Relaxed structures from a DFT study of Pt on Ge's site at the perfect screw dislocation in Ge (Fd-3m)

They can include metastable forms and reference structures, such as a clean host or a free molecule. Learned potentials proposed many of the starting structures, and made any amorphous part.

The defect in the dipole's cell (Ge575Pt, charge -1, net moment 1 μB), relaxed in r2SCAN:
576
Lattice="21.2816 -19.7002 2.0054 20.7081 19.7002 -2.014 0 0 16.0607" pbc="T T T"
Ge 30.176 10.248 -1
Ge 27.845 9.467 -0.77
Ge 13.866 6.909 -0.662
Ge 13.87 9.369 -0.732
Ge 25.53 6.186 -0.56
Ge 16.188 10.21 -0.586
Ge 23.177 10.284 -0.566
Ge 16.184 12.671 -0.553
Ge 25.488 13.588 -0.605
Ge 18.556 6.138 -0.49
Ge 20.871 6.982 -0.478
Ge 20.859 9.442 -0.523
Ge 23.167 12.746 -0.513
Ge 18.499 13.51 -0.471
Ge 18.59 3.681 -0.343
Ge 18.47 15.969 -0.334
Ge 20.777 16.823 -0.309
Ge 20.706 19.278 -0.05
Ge 16.45 0.38 -0.034
Ge 40.794 0.403 0.008
Ge 14.192 -0.475 0.051
Ge 5.833 0.474 0.092
Ge 25.758 -3.666 0.403
Ge 14.118 -2.939 0.373
Ge 5.712 2.922 0.378
Ge 36.072 3.637 0.414
Ge 28.08 -2.826 0.544
Ge 30.247 0.434 0.456
Ge 33.753 2.79 0.59
Ge 8.045 3.673 0.629
Ge 11.827 -6.297 0.749
Ge 11.839 -3.876 0.666
Ge 8.047 6.154 0.73
Ge 30.467 -6.951 0.857
Ge 31.357 6.966 0.883
Ge 10.36 9.428 1.001
Ge 31.358 9.427 0.958
Ge 9.473 -6.99 1.086
Ge 10.361 6.959 1.085
Ge 32.767 -6.1 1.187
Ge 32.741 -3.587 1.244
Ge 29.014 6.232 1.201
Ge 12.692 10.219 1.217
Ge 29.013 3.794 1.27
Ge 26.68 10.285 1.285
Ge 26.676 12.755 1.349
Ge 7.064 -2.776 1.441
Ge 12.754 2.798 1.403
Ge 15.053 6.107 1.393
Ge 17.363 9.403 1.438
Ge 24.352 9.467 1.424
Ge 15.007 13.497 1.437
Ge 15.072 3.646 1.549
Ge 22.046 6.166 1.537
Ge 17.373 6.944 1.49
Ge 24.363 7.007 1.456
Ge 19.68 10.244 1.484
Ge 19.668 12.703 1.529
Ge 21.982 13.546 1.52
Ge 4.75 -3.643 1.568
Ge 35.089 -2.908 1.578
Ge 26.721 2.906 1.587
Ge 10.755 -0.569 1.676
Ge 19.766 2.857 1.7
Ge 22.073 3.706 1.675
Ge 21.948 16.004 1.667
Ge 34.962 -0.454 1.898
Ge 26.685 0.445 1.912
Ge 17.545 -0.452 2.035
Ge 24.413 -0.403 1.988
Ge 2.283 0.438 1.993
Ge 12.972 0.371 1.966
Ge 19.848 0.403 1.98
Ge 37.292 0.384 1.998
Ge 6.971 -0.342 2.122
Ge 20.033 -16.841 2.28
Ge 22.34 -15.986 2.3
Ge 22.242 -3.697 2.299
Ge 17.598 -2.91 2.275
Ge 24.551 -2.847 2.342
Ge 22.319 -13.527 2.435
Ge 19.959 -6.998 2.438
Ge 22.274 -6.154 2.446
Ge 15.29 -3.755 2.382
Ge 37.257 2.832 2.366
Ge 4.541 3.741 2.391
Ge 17.658 -12.76 2.481
Ge 24.635 -12.684 2.512
Ge 17.652 -10.299 2.531
Ge 24.635 -10.223 2.543
Ge 19.969 -9.457 2.484
Ge 15.302 -6.213 2.524
Ge 15.338 -13.597 2.578
Ge 26.96 -6.919 2.616
Ge 10.626 -2.895 2.612
Ge 12.986 -9.5 2.739
Ge 26.953 -9.377 2.682
Ge 12.989 -7.048 2.743
Ge 29.32 -3.644 2.683
Ge 32.546 3.673 2.696
Ge 29.298 -6.118 2.807
Ge 9.2 3.007 2.762
Ge 32.544 6.134 2.827
Ge 9.101 0.597 3.049
Ge 30.176 10.264 3.021
Ge 30.107 0.611 3.052
Ge 33.971 -7.018 3.203
Ge 8.3 -6.131 3.164
Ge 30.198 3.024 3.243
Ge 11.55 6.116 3.163
Ge 8.317 -3.656 3.287
Ge 31.633 -2.862 3.335
Ge 11.553 3.645 3.313
Ge 27.854 6.999 3.274
Ge 13.863 9.407 3.279
Ge 27.849 9.465 3.265
Ge 13.872 6.939 3.353
Ge 16.189 10.219 3.426
Ge 23.174 10.275 3.447
Ge 25.484 13.576 3.398
Ge 18.548 6.131 3.523
Ge 25.529 6.193 3.461
Ge 20.865 6.975 3.533
Ge 20.855 9.435 3.49
Ge 16.178 12.679 3.457
Ge 23.165 12.736 3.499
Ge 18.495 13.518 3.543
Ge 36.271 -3.744 3.579
Ge 3.544 -2.839 3.637
Ge 16.265 2.82 3.617
Ge 25.55 3.735 3.589
Ge 38.581 -2.906 3.695
Ge 23.244 2.89 3.705
Ge 18.579 3.671 3.667
Ge 18.467 15.978 3.683
Ge 20.774 16.826 3.71
Ge 38.527 -0.449 3.947
Ge 27.968 -0.339 3.906
Ge 3.376 -0.394 3.989
Ge 21.017 -0.421 4.015
Ge 16.311 0.373 3.988
Ge 23.304 0.435 3.98
Ge 33.974 0.385 4.044
Ge 40.83 0.402 3.999
Ge 20.693 19.28 3.996
Ge 13.992 -0.49 4.1
Ge 5.635 0.458 4.073
Ge 23.518 -16.809 4.28
Ge 18.863 -16.024 4.326
Ge 18.768 -3.729 4.3
Ge 21.074 -2.876 4.274
Ge 18.792 -6.187 4.439
Ge 25.748 -3.641 4.418
Ge 14.114 -2.939 4.386
Ge 31.768 -0.567 4.364
Ge 5.71 2.921 4.394
Ge 36.067 3.648 4.44
Ge 18.834 -13.564 4.466
Ge 25.807 -13.503 4.522
Ge 21.15 -12.719 4.454
Ge 21.143 -10.258 4.494
Ge 23.461 -9.416 4.535
Ge 16.478 -7.027 4.52
Ge 23.455 -6.954 4.481
Ge 28.065 -2.781 4.535
Ge 14.168 -12.779 4.636
Ge 16.482 -9.485 4.555
Ge 25.775 -6.108 4.577
Ge 11.782 -3.688 4.642
Ge 33.747 2.809 4.598
Ge 28.128 -12.686 4.694
Ge 14.167 -10.326 4.699
Ge 28.13 -10.229 4.706
Ge 7.99 3.858 4.684
Ge 11.781 -6.168 4.75
Ge 8.001 6.278 4.761
Ge 30.468 -6.983 4.883
Ge 31.353 6.965 4.899
Ge 30.459 -9.444 4.959
Ge 10.364 9.428 5.019
Ge 31.355 9.427 4.972
Ge 9.466 -6.97 5.112
Ge 10.357 6.968 5.094
Ge 32.823 -6.29 5.212
Ge 32.832 -3.869 5.278
Ge 29.036 6.167 5.253
Ge 12.696 10.205 5.267
Ge 26.664 10.306 5.296
Ge 7.073 -2.816 5.423
Ge 12.765 2.76 5.45
Ge 29.035 3.697 5.357
Ge 15.049 6.098 5.405
Ge 24.347 9.468 5.44
Ge 26.66 12.764 5.366
Ge 17.371 6.939 5.506
Ge 24.353 7.009 5.473
Ge 17.362 9.402 5.451
Ge 19.682 10.243 5.498
Ge 19.67 12.705 5.541
Ge 15.015 13.485 5.464
Ge 21.988 13.548 5.533
Ge 4.755 -3.663 5.57
Ge 35.11 -2.933 5.598
Ge 26.71 2.921 5.61
Ge 15.081 3.628 5.569
Ge 22.038 6.17 5.55
Ge 9.068 0.55 5.694
Ge 19.757 2.859 5.71
Ge 22.064 3.711 5.687
Ge 21.956 16.01 5.679
Ge 26.812 0.471 5.909
Ge 17.541 -0.455 5.998
Ge 35.185 -0.471 5.952
Ge 6.852 -0.39 5.989
Ge 24.501 -0.389 6.009
Ge 19.825 0.404 5.965
Ge 37.443 0.376 6.025
Ge 12.857 0.325 6.131
Ge 2.285 0.434 6.061
Ge 20.045 -16.844 6.292
Ge 22.351 -15.995 6.312
Ge 22.248 -3.689 6.319
Ge 17.589 -2.909 6.281
Ge 22.327 -13.535 6.449
Ge 15.285 -3.758 6.4
Ge 24.558 -2.837 6.368
Ge 37.276 2.821 6.372
Ge 4.539 3.739 6.405
Ge 17.659 -12.754 6.5
Ge 24.641 -12.692 6.527
Ge 17.652 -10.294 6.548
Ge 19.97 -9.453 6.503
Ge 19.961 -6.994 6.458
Ge 15.302 -6.216 6.531
Ge 22.276 -6.149 6.465
Ge 15.341 -13.592 6.605
Ge 24.633 -10.233 6.558
Ge 26.95 -6.953 6.624
Ge 9.2 2.875 6.631
Ge 12.979 -9.493 6.725
Ge 26.958 -9.419 6.69
Ge 12.98 -7.034 6.708
Ge 29.268 -3.667 6.667
Ge 32.507 3.641 6.726
Ge 29.274 -6.137 6.815
Ge 10.628 -3.022 6.775
Ge 32.523 6.115 6.84
Ge 31.727 -0.627 6.971
Ge 30.172 10.258 7.035
Ge 10.727 -0.612 7.063
Ge 8.279 -6.126 7.189
Ge 31.623 -3.04 7.207
Ge 11.529 6.11 7.173
Ge 33.98 -7.043 7.28
Ge 8.277 -3.657 7.336
Ge 11.512 3.636 7.297
Ge 27.832 7.038 7.26
Ge 13.87 9.367 7.301
Ge 27.837 9.486 7.264
Ge 30.193 2.88 7.37
Ge 13.867 6.908 7.369
Ge 16.188 10.208 7.444
Ge 25.489 13.585 7.426
Ge 18.557 6.139 7.541
Ge 25.522 6.197 7.472
Ge 20.859 9.441 7.508
Ge 23.178 10.283 7.465
Ge 16.183 12.669 7.478
Ge 23.167 12.745 7.518
Ge 36.279 -3.758 7.599
Ge 3.562 -2.843 7.644
Ge 16.286 2.829 7.644
Ge 25.535 3.74 7.612
Ge 20.873 6.981 7.553
Ge 18.498 13.509 7.561
Ge 38.582 -2.911 7.721
Ge 23.229 2.893 7.715
Ge 18.593 3.681 7.688
Ge 18.47 15.969 7.701
Ge 20.776 16.821 7.724
Ge 33.852 0.313 7.906
Ge 38.534 -0.458 8.018
Ge 3.51 -0.394 8.017
Ge 20.976 -0.421 8.011
Ge 27.841 -0.392 8.026
Ge 16.455 0.382 7.998
Ge 23.272 0.436 7.959
Ge 40.812 0.402 8.042
Ge 20.699 19.275 7.994
Ge 14.196 -0.474 8.083
Ge 5.83 0.472 8.125
Ge 23.514 -16.807 8.307
Ge 18.871 -16.022 8.336
Ge 18.756 -3.726 8.311
Ge 21.06 -2.875 8.285
Ge 30.054 0.556 8.294
Ge 25.747 -3.666 8.433
Ge 14.119 -2.937 8.404
Ge 5.711 2.92 8.41
Ge 36.068 3.62 8.44
Ge 18.84 -13.565 8.479
Ge 25.809 -13.503 8.547
Ge 21.154 -12.721 8.465
Ge 21.143 -10.263 8.508
Ge 23.459 -9.421 8.549
Ge 16.467 -7.03 8.536
Ge 23.451 -6.962 8.496
Ge 18.781 -6.186 8.453
Ge 16.473 -9.489 8.572
Ge 25.77 -6.128 8.588
Ge 28.065 -2.823 8.575
Ge 33.754 2.751 8.57
Ge 14.148 -12.775 8.652
Ge 14.147 -10.306 8.711
Ge 11.839 -3.874 8.697
Ge 8.045 3.67 8.661
Ge 28.122 -12.668 8.76
Ge 28.125 -10.215 8.752
Ge 11.827 -6.293 8.78
Ge 8.045 6.15 8.762
Ge 30.461 -6.977 8.893
Ge 31.353 6.968 8.919
Ge 30.462 -9.441 8.975
Ge 10.358 9.422 9.037
Ge 31.359 9.43 8.988
Ge 9.472 -6.983 9.119
Ge 10.36 6.954 9.118
Ge 32.784 -6.193 9.236
Ge 29 6.273 9.247
Ge 32.785 -3.73 9.315
Ge 28.993 3.853 9.326
Ge 12.693 10.199 9.264
Ge 26.678 10.289 9.325
Ge 12.755 2.8 9.434
Ge 15.052 6.11 9.426
Ge 26.675 12.758 9.384
Ge 7.062 -2.774 9.471
Ge 17.373 6.944 9.521
Ge 24.361 7.01 9.494
Ge 17.362 9.403 9.47
Ge 24.351 9.47 9.458
Ge 19.68 10.243 9.515
Ge 15.007 13.486 9.474
Ge 4.749 -3.645 9.599
Ge 35.104 -2.94 9.607
Ge 26.712 2.919 9.616
Ge 15.073 3.647 9.581
Ge 22.046 6.167 9.571
Ge 19.667 12.702 9.561
Ge 21.982 13.545 9.551
Ge 10.756 -0.567 9.707
Ge 19.767 2.858 9.735
Ge 22.074 3.707 9.713
Ge 21.946 16.003 9.699
Ge 34.984 -0.494 9.936
Ge 26.63 0.457 9.943
Ge 24.374 -0.397 10.021
Ge 2.277 0.435 10.031
Ge 12.973 0.372 9.996
Ge 19.849 0.404 10.019
Ge 37.298 0.366 10.025
Ge 17.547 -0.451 10.07
Ge 6.968 -0.341 10.154
Ge 20.037 -16.842 10.313
Ge 22.342 -15.987 10.332
Ge 22.234 -3.7 10.327
Ge 17.598 -2.909 10.307
Ge 15.29 -3.755 10.413
Ge 24.536 -2.844 10.368
Ge 37.251 2.816 10.395
Ge 4.539 3.739 10.424
Ge 22.32 -13.529 10.466
Ge 17.655 -12.768 10.512
Ge 24.633 -12.688 10.542
Ge 19.965 -9.462 10.515
Ge 19.955 -7.002 10.468
Ge 22.268 -6.157 10.477
Ge 15.334 -13.611 10.606
Ge 17.647 -10.306 10.561
Ge 24.632 -10.229 10.573
Ge 26.951 -6.93 10.643
Ge 15.302 -6.212 10.556
Ge 10.625 -2.894 10.643
Ge 26.947 -9.386 10.712
Ge 29.306 -3.668 10.699
Ge 32.55 3.63 10.708
Ge 12.986 -9.498 10.771
Ge 12.989 -7.046 10.774
Ge 29.285 -6.134 10.834
Ge 9.2 3.007 10.794
Ge 32.547 6.1 10.845
Ge 30.119 0.564 10.901
Ge 9.1 0.597 11.08
Ge 30.178 10.264 11.053
Ge 8.299 -6.126 11.197
Ge 30.203 2.973 11.234
Ge 11.549 6.116 11.197
Ge 33.974 -7.046 11.262
Ge 8.315 -3.652 11.318
Ge 31.626 -2.921 11.3
Ge 11.553 3.645 11.345
Ge 27.857 7.005 11.326
Ge 13.863 9.403 11.324
Ge 27.85 9.47 11.309
Ge 13.872 6.936 11.391
Ge 25.484 13.576 11.431
Ge 25.532 6.194 11.497
Ge 20.855 9.435 11.522
Ge 16.189 10.217 11.461
Ge 23.173 10.277 11.48
Ge 16.177 12.676 11.494
Ge 23.164 12.737 11.531
Ge 36.27 -3.757 11.617
Ge 16.266 2.82 11.649
Ge 25.557 3.736 11.628
Ge 18.548 6.131 11.555
Ge 20.865 6.976 11.566
Ge 18.493 13.517 11.576
Ge 38.576 -2.91 11.732
Ge 3.542 -2.841 11.668
Ge 23.25 2.89 11.743
Ge 18.579 3.671 11.7
Ge 18.463 15.977 11.718
Ge 20.77 16.826 11.743
Ge 27.986 -0.333 11.876
Ge 38.489 -0.456 12.003
Ge 3.376 -0.395 12.023
Ge 33.892 0.323 12.049
Ge 16.312 0.373 12.021
Ge 23.312 0.436 12.033
Ge 40.802 0.397 12.043
Ge 20.684 19.28 12.028
Ge 13.992 -0.489 12.132
Ge 21.022 -0.42 12.059
Ge 5.634 0.46 12.105
Ge 23.516 -16.81 12.313
Ge 18.769 -3.73 12.332
Ge 21.076 -2.876 12.307
Ge 31.682 -0.661 12.297
Ge 18.855 -16.032 12.355
Ge 25.743 -3.64 12.433
Ge 14.114 -2.938 12.418
Ge 5.71 2.923 12.426
Ge 18.832 -13.571 12.497
Ge 21.148 -12.723 12.484
Ge 21.141 -10.261 12.525
Ge 23.454 -6.955 12.51
Ge 18.792 -6.189 12.47
Ge 28.051 -2.768 12.535
Ge 36.051 3.629 12.466
Ge 25.805 -13.504 12.554
Ge 16.48 -9.491 12.586
Ge 23.46 -9.417 12.565
Ge 16.477 -7.031 12.55
Ge 25.773 -6.107 12.602
Ge 33.736 2.766 12.621
Ge 14.165 -12.791 12.663
Ge 28.127 -12.687 12.725
Ge 14.165 -10.335 12.727
Ge 28.127 -10.23 12.736
Ge 11.781 -3.688 12.673
Ge 7.99 3.86 12.716
Ge 11.782 -6.167 12.781
Ge 8.001 6.28 12.792
Ge 30.459 -6.984 12.914
Ge 31.365 6.944 12.923
Ge 30.454 -9.445 12.991
Ge 31.359 9.412 12.997
Ge 9.467 -6.969 13.142
Ge 10.355 6.972 13.126
Ge 10.363 9.433 13.052
Ge 32.805 -6.282 13.255
Ge 32.802 -3.855 13.294
Ge 29.059 6.121 13.281
Ge 12.69 10.221 13.306
Ge 26.664 10.307 13.334
Ge 29.077 3.631 13.383
Ge 15.05 6.094 13.439
Ge 26.66 12.765 13.401
Ge 7.072 -2.814 13.454
Ge 12.764 2.76 13.482
Ge 17.371 6.938 13.538
Ge 24.354 7.007 13.507
Ge 17.362 9.401 13.484
Ge 24.347 9.468 13.472
Ge 19.682 10.243 13.529
Ge 15.012 13.491 13.498
Ge 4.754 -3.662 13.602
Ge 35.088 -2.946 13.626
Ge 26.735 2.907 13.641
Ge 15.08 3.625 13.6
Ge 22.039 6.169 13.583
Ge 19.671 12.704 13.572
Ge 21.989 13.55 13.564
Ge 9.069 0.551 13.723
Ge 19.76 2.858 13.743
Ge 22.067 3.711 13.721
Ge 21.957 16.011 13.709
Ge 26.896 0.461 13.942
Ge 17.543 -0.456 14.033
Ge 35.052 -0.499 14.023
Ge 6.853 -0.388 14.019
Ge 24.559 -0.388 14.046
Ge 19.828 0.403 14.003
Ge 2.28 0.435 14.093
Ge 37.348 0.359 14.079
Ge 12.855 0.325 14.161
Ge 20.036 -16.848 14.324
Ge 22.344 -15.997 14.343
Ge 22.257 -3.687 14.349
Ge 17.59 -2.911 14.312
Ge 15.286 -3.76 14.431
Ge 24.572 -2.837 14.396
Ge 37.256 2.812 14.406
Ge 4.538 3.742 14.435
Ge 22.325 -13.535 14.479
Ge 17.654 -12.761 14.529
Ge 19.969 -9.455 14.533
Ge 19.963 -6.994 14.488
Ge 22.28 -6.148 14.495
Ge 15.336 -13.607 14.633
Ge 24.641 -12.689 14.557
Ge 17.651 -10.299 14.579
Ge 24.635 -10.228 14.587
Ge 26.958 -6.937 14.65
Ge 15.302 -6.218 14.562
Ge 26.962 -9.407 14.719
Ge 12.98 -7.038 14.737
Ge 29.261 -3.619 14.658
Ge 9.2 2.875 14.661
Ge 12.98 -9.498 14.754
Ge 29.285 -6.105 14.845
Ge 10.628 -3.022 14.806
Pt 31.686 -0.431 14.817
Ge 32.541 3.639 14.756
Ge 32.534 6.11 14.872
Ge 31.584 -2.818 15.141
Ge 10.725 -0.612 15.094
Ge 8.28 -6.127 15.22
Ge 11.529 6.111 15.203
Ge 33.97 -7.018 15.319
Ge 11.511 3.637 15.328
Ge 27.846 7.012 15.28
Ge 8.277 -3.658 15.365
Ge 30.27 2.773 15.382
Ge 36.263 -3.753 15.632
Ge 25.55 3.728 15.638
Ge 3.563 -2.841 15.674
Ge 16.284 2.826 15.674
Ge 23.24 2.889 15.745
Ge 38.57 -2.911 15.754
Ge 38.506 -0.457 16.043
Ge 3.515 -0.392 16.044
Ge 20.996 -0.421 16.041
Ge 33.679 0.346 16.015
Ge 23.304 0.431 15.987
Ge 27.967 -0.394 16.079
Ge 23.512 -16.806 16.337
Ge 18.762 -3.724 16.342
Ge 21.069 -2.875 16.316
Ge 18.857 -16.03 16.367
Ge 18.835 -13.569 16.509
Ge 21.15 -12.724 16.494
Ge 21.144 -10.264 16.537
Ge 23.455 -6.961 16.526
Ge 18.784 -6.184 16.484
Ge 25.81 -13.499 16.577
Ge 16.476 -9.488 16.601
Ge 23.461 -9.42 16.579
Ge 16.469 -7.028 16.566
Ge 25.777 -6.126 16.618
Ge 14.153 -12.773 16.68
Ge 14.15 -10.306 16.74
Ge 28.124 -12.659 16.79
Ge 28.129 -10.203 16.78
Ge 30.465 -9.423 17.005
